Relaxed structures: P4/nmm SnO(001) on P2/c Lu2WO6(100)

4 cells of SnO(001) on 1 of Lu2WO6(100), with [110] along [010]; the film is strained by +3.4% and −3.0% in the plane and +0.4% along its normal. The learned potential PET-MAD placed the film on the substrate, for up to three pairs of terminations. DFT then relaxed up to 6 Å on each side of the interface, with the rest of the substrate held and the rest of the film rigid, and the same atoms of each slab alone.

The interface (24 Lu, 112 O, 40 Sn and 12 W atoms), relaxed in r2SCAN+rVV10:
188
Lattice="5.2086 0 0 0 11.1055 0 0 0 60.48" pbc="T T F"
O 4.827 1.663 7.398
O 0.632 6.899 7.365
Lu 1.063 3.224 7.981
O 3.104 10.812 8.191
O 2.074 5.017 8.414
W 4.008 1.035 8.899
O 2.671 2.423 8.96
W 1.251 6.793 8.954
O 2.708 7.952 9.044
O 5.172 2.927 9.668
O 0.293 8.325 9.696
Lu 1.792 9.831 9.724
O 0.232 0.312 9.801
Lu 3.547 4.454 9.908
O 5.096 5.864 9.943
O 2.907 0.546 10.679
O 2.461 6.074 10.815
Lu 4.005 7.578 11.095
Lu 1.265 1.981 11.231
O 2.772 3.5 11.644
O 2.453 9.113 11.623
O 0.137 3.743 12.275
O 5.092 9.329 12.251
Lu 1.642 5.328 12.634
Lu 3.568 10.828 12.644
O 5.039 1.336 12.695
O 0.17 6.928 12.707
W 3.932 3.013 13.22
W 1.277 8.565 13.22
O 2.504 1.693 13.293
O 2.705 7.246 13.293
O 3.386 4.669 13.868
O 1.823 10.222 13.868
O 0.727 5.125 14.704
O 4.481 10.677 14.704
Lu 0.957 1.065 14.812
Lu 4.252 6.618 14.812
O 4.481 2.559 14.919
O 0.727 8.112 14.919
O 1.823 3.015 15.755
O 3.386 8.568 15.755
O 2.504 0.438 16.329
O 2.705 5.991 16.329
W 1.277 4.671 16.403
W 3.932 10.224 16.403
O 5.023 0.779 16.897
O 0.185 6.331 16.897
Lu 3.568 2.396 16.956
Lu 1.641 7.948 16.956
O 5.043 3.934 17.344
O 0.165 9.486 17.344
O 2.411 4.149 17.982
O 2.797 9.702 17.982
Lu 1.242 0.105 18.413
Lu 3.966 5.658 18.413
O 2.797 1.613 18.843
O 2.411 7.166 18.843
O 0.165 1.829 19.482
O 5.043 7.382 19.482
Lu 1.641 3.367 19.87
O 0.185 4.984 19.928
Lu 3.568 8.92 19.87
O 5.023 10.537 19.928
W 3.932 1.091 20.423
W 1.277 6.644 20.423
O 2.705 5.325 20.496
O 2.504 10.878 20.496
O 3.386 2.748 21.071
O 1.823 8.301 21.071
O 0.727 3.204 21.907
O 4.481 8.757 21.907
Lu 4.252 4.697 22.014
Lu 0.957 10.25 22.014
O 4.481 0.638 22.122
O 0.727 6.191 22.122
O 1.823 1.094 22.957
O 3.386 6.647 22.957
O 2.692 4.087 23.534
O 2.518 9.613 23.512
W 1.277 2.742 23.589
W 3.927 8.303 23.6
O 0.159 4.425 24.105
O 5.046 9.96 24.107
Lu 3.569 0.436 24.172
Lu 1.631 6.038 24.156
O 5.069 2.008 24.542
O 0.125 7.547 24.569
O 2.459 2.239 25.147
O 2.736 7.76 25.174
Lu 3.938 3.779 25.578
Lu 1.199 9.288 25.714
O 2.765 10.787 26.002
O 2.311 5.239 26.073
Lu 1.667 1.338 26.886
O 4.963 5.454 26.92
O 0.146 10.992 26.9
Lu 3.418 7.013 27.038
O 0.076 2.881 27.104
O 4.877 8.557 27.063
O 2.554 3.325 27.714
O 2.473 8.903 27.715
W 1.207 4.704 27.799
W 3.921 10.079 27.798
O 3.156 0.756 28.343
O 2.108 6.049 28.544
Lu 4.132 2.584 28.822
O 0.399 4.15 29.336
O 4.453 9.867 29.451
Sn 2.341 9.468 31.14
Sn 5.023 6.686 31.163
Sn 5.068 1.113 31.428
Sn 2.593 3.842 31.378
O 1.261 5.241 32.264
O 3.615 8.093 32.3
O 3.651 10.872 32.338
O 3.856 5.288 32.446
O 1.001 7.986 32.44
O 1.278 2.51 32.472
O 1.041 10.869 32.505
O 3.882 2.491 32.657
Sn 2.423 6.697 33.497
Sn 4.939 9.39 33.522
Sn 5.18 3.963 33.61
Sn 2.466 1.074 33.651
Sn 5.077 1.124 36.074
Sn 2.472 3.9 36.074
Sn 5.077 6.677 36.074
Sn 2.472 9.453 36.074
O 1.17 2.51 37.224
O 3.775 2.513 37.225
O 1.171 5.289 37.225
O 3.774 5.286 37.224
O 1.17 8.062 37.224
O 3.775 8.065 37.225
O 1.171 10.842 37.225
O 3.774 10.839 37.224
Sn 2.474 1.125 38.374
Sn 5.078 3.901 38.374
Sn 2.474 6.678 38.374
Sn 5.078 9.454 38.374
Sn 5.077 1.124 40.866
Sn 2.472 3.9 40.866
Sn 5.077 6.677 40.866
Sn 2.472 9.453 40.866
O 1.17 2.51 42.015
O 3.775 2.513 42.016
O 1.171 5.289 42.016
O 3.774 5.286 42.015
O 1.17 8.062 42.015
O 3.775 8.065 42.016
O 1.171 10.842 42.016
O 3.774 10.839 42.015
Sn 2.474 1.125 43.165
Sn 5.078 3.901 43.165
Sn 2.474 6.678 43.165
Sn 5.078 9.454 43.165
Sn 5.077 1.124 45.657
Sn 2.472 3.9 45.657
Sn 5.077 6.677 45.657
Sn 2.472 9.453 45.657
O 1.17 2.51 46.806
O 3.775 2.513 46.807
O 1.171 5.289 46.807
O 3.774 5.286 46.806
O 1.17 8.062 46.806
O 3.775 8.065 46.807
O 1.171 10.842 46.807
O 3.774 10.839 46.806
Sn 2.474 1.125 47.956
Sn 5.078 3.901 47.956
Sn 2.474 6.678 47.956
Sn 5.078 9.454 47.956
Sn 5.08 1.133 50.543
Sn 2.475 3.91 50.543
Sn 5.08 6.686 50.543
Sn 2.475 9.463 50.543
O 1.171 2.522 51.693
O 3.776 2.52 51.694
O 1.172 5.297 51.694
O 3.775 5.298 51.693
O 1.171 8.075 51.693
O 3.776 8.073 51.694
O 1.172 10.849 51.694
O 3.775 10.851 51.693
Sn 2.474 1.135 52.852
Sn 5.079 3.911 52.852
Sn 2.474 6.687 52.852
Sn 5.079 9.464 52.852

The strained slab of P4/nmm SnO(001) alone (40 O and 40 Sn atoms), relaxed in r2SCAN+rVV10:
80
Lattice="5.2086 0 0 0 11.1055 0 0 0 35.84" pbc="T T F"
Sn 5.06 1.163 7.083
Sn 2.456 3.939 7.084
Sn 5.06 6.717 7.083
Sn 2.455 9.493 7.084
O 1.153 2.55 8.242
O 3.756 2.551 8.243
O 1.152 5.327 8.243
O 3.757 5.326 8.243
O 1.153 8.103 8.243
O 3.756 8.104 8.242
O 1.152 10.88 8.242
O 3.757 10.878 8.243
Sn 2.457 1.162 9.393
Sn 5.061 3.938 9.394
Sn 2.456 6.716 9.394
Sn 5.061 9.492 9.394
Sn 5.061 1.154 11.979
Sn 2.456 3.93 11.979
Sn 5.061 6.707 11.979
Sn 2.456 9.483 11.979
O 1.154 2.54 13.129
O 3.759 2.542 13.13
O 1.155 5.319 13.13
O 3.758 5.316 13.129
O 1.154 8.092 13.129
O 3.759 8.095 13.13
O 1.155 10.872 13.13
O 3.758 10.869 13.129
Sn 2.458 1.155 14.279
Sn 5.062 3.931 14.279
Sn 2.458 6.708 14.279
Sn 5.062 9.484 14.279
Sn 5.061 1.154 16.77
Sn 2.456 3.93 16.77
Sn 5.061 6.707 16.77
Sn 2.456 9.483 16.77
O 1.154 2.54 17.92
O 3.759 2.542 17.921
O 1.155 5.319 17.921
O 3.758 5.316 17.92
O 1.154 8.092 17.92
O 3.759 8.095 17.921
O 1.155 10.872 17.921
O 3.758 10.869 17.92
Sn 2.458 1.155 19.07
Sn 5.062 3.931 19.07
Sn 2.458 6.708 19.07
Sn 5.062 9.484 19.07
Sn 5.061 1.154 21.561
Sn 2.456 3.93 21.561
Sn 5.061 6.707 21.561
Sn 2.456 9.483 21.561
O 1.154 2.54 22.711
O 3.759 2.542 22.712
O 1.155 5.319 22.712
O 3.758 5.316 22.711
O 1.154 8.092 22.711
O 3.759 8.095 22.712
O 1.155 10.872 22.712
O 3.758 10.869 22.711
Sn 2.458 1.155 23.861
Sn 5.062 3.931 23.861
Sn 2.458 6.708 23.861
Sn 5.062 9.484 23.861
Sn 5.064 1.163 26.447
Sn 2.459 3.94 26.447
Sn 5.064 6.716 26.447
Sn 2.459 9.492 26.447
O 1.155 2.552 27.597
O 3.76 2.55 27.599
O 1.156 5.327 27.599
O 3.759 5.328 27.597
O 1.155 8.105 27.597
O 3.76 8.103 27.599
O 1.156 10.879 27.599
O 3.759 10.881 27.597
Sn 2.458 1.164 28.757
Sn 5.062 3.941 28.757
Sn 2.458 6.717 28.757
Sn 5.062 9.493 28.757

The interface (24 Lu, 112 O, 40 Sn and 12 W atoms), relaxed in r2SCAN+rVV10:
188
Lattice="5.2086 0 0 0 11.1055 0 0 0 60.48" pbc="T T F"
O 4.794 1.45 7.378
O 4.37 4.449 7.624
Lu 0.748 3.287 7.741
O 1.747 5.357 8.205
O 2.905 10.811 8.2
W 3.883 1.038 8.862
O 2.578 2.432 8.934
O 2.698 7.945 9.152
W 1.388 6.66 9.38
O 0.241 8.171 9.437
Lu 3.655 4.357 9.532
O 5.128 2.796 9.642
Lu 1.645 9.888 9.713
O 0.024 0.209 9.848
O 5.152 5.829 10.268
O 2.737 0.485 10.696
O 2.481 6.039 10.765
Lu 1.265 2.019 11.15
Lu 4.029 7.631 11.104
O 2.819 3.528 11.584
O 2.414 9.063 11.577
O 5.097 9.324 12.146
O 0.186 3.718 12.296
O 5.027 1.335 12.646
Lu 1.634 5.259 12.648
Lu 3.556 10.86 12.574
O 0.186 6.939 12.687
O 2.504 1.693 13.249
W 3.932 3.013 13.176
O 2.705 7.246 13.249
W 1.277 8.565 13.176
O 3.386 4.669 13.824
O 1.823 10.222 13.824
O 0.727 5.125 14.66
O 4.481 10.677 14.66
Lu 0.957 1.065 14.767
Lu 4.252 6.618 14.767
O 4.481 2.559 14.875
O 0.727 8.112 14.875
O 1.823 3.015 15.711
O 3.386 8.568 15.711
O 2.504 0.438 16.285
O 2.705 5.991 16.285
W 1.277 4.671 16.359
W 3.932 10.224 16.359
O 5.023 0.779 16.853
Lu 3.568 2.396 16.912
O 0.185 6.331 16.853
Lu 1.641 7.948 16.912
O 5.043 3.934 17.3
O 0.165 9.486 17.3
O 2.411 4.149 17.938
O 2.797 9.702 17.938
Lu 1.242 0.105 18.369
Lu 3.966 5.658 18.369
O 2.797 1.613 18.799
O 2.411 7.166 18.799
O 0.165 1.829 19.438
O 5.043 7.382 19.438
Lu 1.641 3.367 19.826
Lu 3.568 8.92 19.826
O 0.185 4.984 19.884
O 5.023 10.537 19.884
W 3.932 1.091 20.379
W 1.277 6.644 20.379
O 2.705 5.325 20.452
O 2.504 10.878 20.452
O 3.386 2.748 21.027
O 1.823 8.301 21.027
O 0.727 3.204 21.862
O 4.481 8.757 21.862
Lu 4.252 4.697 21.97
Lu 0.957 10.25 21.97
O 4.481 0.638 22.078
O 0.727 6.191 22.078
O 1.823 1.094 22.913
O 3.386 6.647 22.913
O 2.697 4.078 23.47
W 3.91 8.306 23.549
O 2.504 9.62 23.471
W 1.286 2.756 23.561
O 5.025 9.932 24.034
Lu 3.583 0.494 24.078
O 0.182 4.425 24.075
Lu 1.638 6.014 24.14
O 5.035 2.029 24.461
O 0.076 7.535 24.611
O 2.43 2.211 25.127
O 2.731 7.799 25.124
Lu 3.98 3.726 25.599
Lu 1.162 9.246 25.622
O 2.503 5.26 25.956
O 2.771 10.777 25.95
O 0.077 11.03 26.481
O 5.185 5.554 26.849
Lu 3.606 7 26.91
Lu 1.573 1.42 27.056
O 0.188 3.022 27.054
O 4.97 8.687 27.214
W 3.836 10.225 27.412
O 2.527 8.953 27.594
O 2.73 3.298 27.685
W 1.399 4.719 27.733
O 3.35 0.623 28.335
O 2.372 6.079 28.382
O 0.705 1.19 28.976
Lu 4.391 2.583 29.038
O 0.651 4.271 29.288
Sn 1.727 1.591 30.715
Sn 4.42 9.897 31.07
O 5.075 2.534 31.272
Sn 1.612 7.224 31.262
Sn 3.952 4.661 31.351
O 0.956 11.001 31.638
O 0.299 8.488 32.343
O 2.95 8.666 32.321
O 3.527 0.146 32.468
O 0.23 5.587 32.502
O 2.798 6.092 32.699
O 2.959 3.403 32.776
Sn 4.418 1.882 33.183
Sn 1.866 10.175 33.334
Sn 4.223 7.411 33.633
Sn 1.683 4.694 33.839
Sn 1.718 1.83 36.186
Sn 4.322 4.606 36.186
Sn 1.718 7.383 36.186
Sn 4.322 10.159 36.186
O 0.415 0.439 37.336
O 3.02 0.442 37.337
O 0.416 3.219 37.337
O 3.019 3.216 37.336
O 0.415 5.992 37.336
O 3.02 5.995 37.337
O 0.416 8.771 37.337
O 3.019 8.768 37.336
Sn 4.324 1.831 38.486
Sn 1.719 4.607 38.486
Sn 4.324 7.384 38.486
Sn 1.719 10.16 38.486
Sn 1.718 1.83 40.977
Sn 4.322 4.606 40.977
Sn 1.718 7.383 40.977
Sn 4.322 10.159 40.977
O 0.415 0.439 42.127
O 3.02 0.442 42.128
O 0.416 3.219 42.128
O 3.019 3.216 42.127
O 0.415 5.992 42.127
O 3.02 5.995 42.128
O 0.416 8.771 42.128
O 3.019 8.768 42.127
Sn 4.324 1.831 43.277
Sn 1.719 4.607 43.277
Sn 4.324 7.384 43.277
Sn 1.719 10.16 43.277
Sn 1.718 1.83 45.768
Sn 4.322 4.606 45.768
Sn 1.718 7.383 45.768
Sn 4.322 10.159 45.768
O 0.415 0.439 46.918
O 3.02 0.442 46.919
O 0.416 3.219 46.919
O 3.019 3.216 46.918
O 0.415 5.992 46.918
O 3.02 5.995 46.919
O 0.416 8.771 46.919
O 3.019 8.768 46.918
Sn 4.324 1.831 48.068
Sn 1.719 4.607 48.068
Sn 4.324 7.384 48.068
Sn 1.719 10.16 48.068
Sn 1.72 1.839 50.654
Sn 4.325 4.616 50.654
Sn 1.72 7.392 50.654
Sn 4.325 10.168 50.654
O 3.021 0.45 51.806
O 0.416 0.452 51.805
O 0.417 3.226 51.806
O 3.02 3.228 51.805
O 0.416 6.004 51.805
O 3.021 6.003 51.806
O 0.417 8.779 51.806
O 3.02 8.781 51.805
Sn 4.324 1.841 52.964
Sn 1.719 4.617 52.964
Sn 4.324 7.393 52.964
Sn 1.719 10.17 52.964
